Relaxed surfaces of Pt5SiSb (P4/mmm)

Miller indices refer to the conventional cell with roughly a = 4.0 Å, c = 7.3 Å. A slab's termination, or an adsorbate's site, needn't be the most stable one. Unless it was free, the lattice is the bulk crystal's, which may come from another functional.

A (001) slab (10 Pt, 2 Sb and 2 Si atoms), relaxed in RPBE:
14
Lattice="4.012 0 0 0 8.0239 0 0 0 21.6034" pbc="T T F"
Sb 2.006 6.148 7.404
Pt 0 7.991 7.391
Pt 2.006 3.975 9.219
Pt 0 1.968 9.34
Pt 2.006 0.031 9.422
Pt 0 5.993 9.352
Si 0 3.984 10.687
Si 0 7.996 10.916
Pt 2.006 4.043 12.182
Pt 0 1.981 12.251
Pt 0 5.98 12.263
Pt 2.006 7.987 12.384
Sb 2.006 2.136 14.2
Pt 0 3.979 14.213

A (001) slab with H added as an adsorbate (1 H, 20 Pt, 4 Sb and 4 Si atoms), relaxed in RPBE with the first 16 atoms held:
29
Lattice="8.0239 0 0 0 8.0239 0 0 0 21.6034" pbc="T T F"
Pt 0 7.991 6.141
Pt 4.012 7.991 6.141
Sb 2.006 6.148 6.154
Sb 6.018 6.148 6.154
Pt 2.006 3.975 7.969
Pt 6.018 3.975 7.969
Pt 0 1.968 8.09
Pt 4.012 1.968 8.09
Pt 0 5.993 8.102
Pt 4.012 5.993 8.102
Pt 2.006 0.031 8.172
Pt 6.018 0.031 8.172
Si 0 3.984 9.437
Si 4.012 3.984 9.437
Si 0 7.996 9.666
Si 4.012 7.996 9.666
Pt 1.998 4.072 10.933
Pt 6.026 4.072 10.933
Pt 0 2.033 10.989
Pt 4.012 1.997 10.997
Pt 0 5.992 11.023
Pt 4.012 5.978 11.01
Pt 1.999 8.004 11.122
Pt 6.025 8.004 11.122
Sb 1.97 2.163 12.946
Sb 6.054 2.163 12.946
Pt 4.012 3.959 12.949
Pt 0 4.025 13.068
H 0 4.699 14.505

A (001) slab with H added as an adsorbate (1 H, 20 Pt, 4 Sb and 4 Si atoms), relaxed in RPBE with the first 16 atoms held:
29
Lattice="8.0239 0 0 0 8.0239 0 0 0 21.6034" pbc="T T F"
Pt 0 7.991 6.141
Pt 4.012 7.991 6.141
Sb 2.006 6.148 6.154
Sb 6.018 6.148 6.154
Pt 2.006 3.975 7.969
Pt 6.018 3.975 7.969
Pt 0 1.968 8.09
Pt 4.012 1.968 8.09
Pt 0 5.993 8.102
Pt 4.012 5.993 8.102
Pt 2.006 0.031 8.172
Pt 6.018 0.031 8.172
Si 0 3.984 9.437
Si 4.012 3.984 9.437
Si 0 7.996 9.666
Si 4.012 7.996 9.666
Pt 2.005 4.036 10.936
Pt 6.022 4.058 10.922
Pt 3.994 1.985 10.985
Pt 8.021 1.992 10.984
Pt 4.029 5.979 11.02
Pt 8.011 5.982 11.091
Pt 6.011 7.998 11.126
Pt 2.021 8.004 11.195
H 1.222 6.729 12.089
Sb 6.01 2.109 12.936
Sb 2.02 2.163 12.976
Pt 8.001 3.93 12.992
Pt 4.037 3.975 12.963

A (001) slab with H added as an adsorbate (1 H, 20 Pt, 4 Sb and 4 Si atoms), relaxed in RPBE with the first 16 atoms held:
29
Lattice="8.0239 0 0 0 8.0239 0 0 0 21.6034" pbc="T T F"
Pt 0 7.991 6.141
Pt 4.012 7.991 6.141
Sb 2.006 6.148 6.154
Sb 6.018 6.148 6.154
Pt 2.006 3.975 7.969
Pt 6.018 3.975 7.969
Pt 0 1.968 8.09
Pt 4.012 1.968 8.09
Pt 0 5.993 8.102
Pt 4.012 5.993 8.102
Pt 2.006 0.031 8.172
Pt 6.018 0.031 8.172
Si 0 3.984 9.437
Si 4.012 3.984 9.437
Si 0 7.996 9.666
Si 4.012 7.996 9.666
Pt 2.006 3.992 10.947
Pt 6.018 4.087 10.936
Pt 4.028 1.985 10.991
Pt 8.008 1.985 10.991
Pt 0.03 5.972 11.057
Pt 3.982 5.972 11.057
Pt 6.018 7.958 11.122
Pt 2.006 0.012 11.173
H 2.006 6.285 11.457
Sb 6.018 2.083 12.931
Sb 2.006 2.142 12.996
Pt 4.04 3.937 12.99
Pt 7.995 3.937 12.99

A (001) slab with O added as an adsorbate (1 O, 20 Pt, 4 Sb and 4 Si atoms), relaxed in RPBE with the first 16 atoms held:
29
Lattice="8.0239 0 0 0 8.0239 0 0 0 21.6034" pbc="T T F"
Pt 0 7.991 6.141
Pt 4.012 7.991 6.141
Sb 2.006 6.148 6.154
Sb 6.018 6.148 6.154
Pt 2.006 3.975 7.969
Pt 6.018 3.975 7.969
Pt 0 1.968 8.09
Pt 4.012 1.968 8.09
Pt 0 5.993 8.102
Pt 4.012 5.993 8.102
Pt 2.006 0.031 8.172
Pt 6.018 0.031 8.172
Si 0 3.984 9.437
Si 4.012 3.984 9.437
Si 0 7.996 9.666
Si 4.012 7.996 9.666
Pt 2.006 3.903 10.795
Pt 0.048 5.946 10.974
Pt 3.964 5.946 10.974
Pt 4.065 1.967 11.082
Pt 7.971 1.967 11.082
Pt 6.018 4.13 11.104
Pt 2.006 7.917 11.079
Pt 6.018 7.945 11.114
Sb 2.006 1.783 12.93
Pt 0.375 4.086 13.008
Pt 3.637 4.086 13.008
Sb 6.018 2.376 13.055
O 2.006 4.607 14.06

A (001) slab with O added as an adsorbate (1 O, 20 Pt, 4 Sb and 4 Si atoms), relaxed in RPBE with the first 16 atoms held:
29
Lattice="8.0239 0 0 0 8.0239 0 0 0 21.6034" pbc="T T F"
Pt 0 7.991 6.141
Pt 4.012 7.991 6.141
Sb 2.006 6.148 6.154
Sb 6.018 6.148 6.154
Pt 2.006 3.975 7.969
Pt 6.018 3.975 7.969
Pt 0 1.968 8.09
Pt 4.012 1.968 8.09
Pt 0 5.993 8.102
Pt 4.012 5.993 8.102
Pt 2.006 0.031 8.172
Pt 6.018 0.031 8.172
Si 0 3.984 9.437
Si 4.012 3.984 9.437
Si 0 7.996 9.666
Si 4.012 7.996 9.666
Pt 4.091 2.027 10.942
Pt 7.945 2.027 10.942
Pt 6.018 4.158 10.899
Pt 2.006 3.941 10.991
Pt 0.07 5.969 11.009
Pt 3.942 5.969 11.009
Pt 2.006 0.148 11.074
Pt 6.018 7.904 11.119
Sb 6.018 1.961 12.913
Pt 4.13 3.916 12.941
Pt 7.906 3.916 12.941
O 2.006 0.736 13.066
Sb 2.006 2.622 13.664

A (001) slab with O added as an adsorbate (1 O, 20 Pt, 4 Sb and 4 Si atoms), relaxed in RPBE with the first 16 atoms held:
29
Lattice="8.0239 0 0 0 8.0239 0 0 0 21.6034" pbc="T T F"
Pt 0 7.991 6.141
Pt 4.012 7.991 6.141
Sb 2.006 6.148 6.154
Sb 6.018 6.148 6.154
Pt 2.006 3.975 7.969
Pt 6.018 3.975 7.969
Pt 0 1.968 8.09
Pt 4.012 1.968 8.09
Pt 0 5.993 8.102
Pt 4.012 5.993 8.102
Pt 2.006 0.031 8.172
Pt 6.018 0.031 8.172
Si 0 3.984 9.437
Si 4.012 3.984 9.437
Si 0 7.996 9.666
Si 4.012 7.996 9.666
Pt 0 2.026 11.031
Pt 4.011 1.982 11.014
Pt 1.997 4.058 10.959
Pt 6.026 4.058 10.959
Pt 4.011 5.967 10.996
Pt 8.023 5.987 10.988
Pt 2.001 7.988 11.111
Pt 6.022 7.988 11.111
Sb 1.973 2.139 12.94
Sb 6.047 2.135 12.939
Pt 4.011 3.977 12.959
Pt 8.02 4.137 13.079
O 0.005 5.054 14.63

A (001) slab (20 Pt, 4 Sb and 4 Si atoms), relaxed in RPBE with the first 16 atoms held:
28
Lattice="8.0239 0 0 0 8.0239 0 0 0 21.6034" pbc="T T F"
Pt 0 7.991 6.141
Pt 4.012 7.991 6.141
Sb 2.006 6.148 6.154
Sb 6.018 6.148 6.154
Pt 2.006 3.975 7.969
Pt 6.018 3.975 7.969
Pt 0 1.968 8.09
Pt 4.012 1.968 8.09
Pt 0 5.993 8.102
Pt 4.012 5.993 8.102
Pt 2.006 0.031 8.172
Pt 6.018 0.031 8.172
Si 0 3.984 9.437
Si 4.012 3.984 9.437
Si 0 7.996 9.666
Si 4.012 7.996 9.666
Pt 2.006 4.05 10.935
Pt 6.018 4.048 10.936
Pt 0.001 1.982 10.997
Pt 4.011 1.982 10.997
Pt 4.013 5.978 11.016
Pt 8.023 5.978 11.016
Pt 2.006 7.98 11.137
Pt 6.018 7.982 11.137
Sb 2.006 2.121 12.941
Sb 6.018 2.123 12.941
Pt 0.001 3.974 12.958
Pt 4.011 3.974 12.958

A (001) slab with CO added as an adsorbate (1 C, 1 O, 20 Pt, 4 Sb and 4 Si atoms), relaxed in RPBE with the first 16 atoms held:
30
Lattice="8.0239 0 0 0 8.0239 0 0 0 21.6034" pbc="T T F"
Pt 0 7.991 6.141
Pt 4.012 7.991 6.141
Sb 2.006 6.148 6.154
Sb 6.018 6.148 6.154
Pt 2.006 3.975 7.969
Pt 6.018 3.975 7.969
Pt 0 1.968 8.09
Pt 4.012 1.968 8.09
Pt 0 5.993 8.102
Pt 4.012 5.993 8.102
Pt 2.006 0.031 8.172
Pt 6.018 0.031 8.172
Si 0 3.984 9.437
Si 4.012 3.984 9.437
Si 0 7.996 9.666
Si 4.012 7.996 9.666
Pt 1.998 4.05 10.939
Pt 6.026 4.05 10.939
Pt 0 2.043 11.042
Pt 4.012 1.982 10.982
Pt 0 5.981 11.008
Pt 4.012 5.956 11.002
Pt 1.998 7.971 11.112
Pt 6.026 7.971 11.112
Sb 2.043 2.053 12.921
Sb 5.981 2.053 12.921
Pt 4.012 3.941 12.952
Pt 0 3.975 13.073
C 8.02 4.931 14.679
O 8.017 5.516 15.68
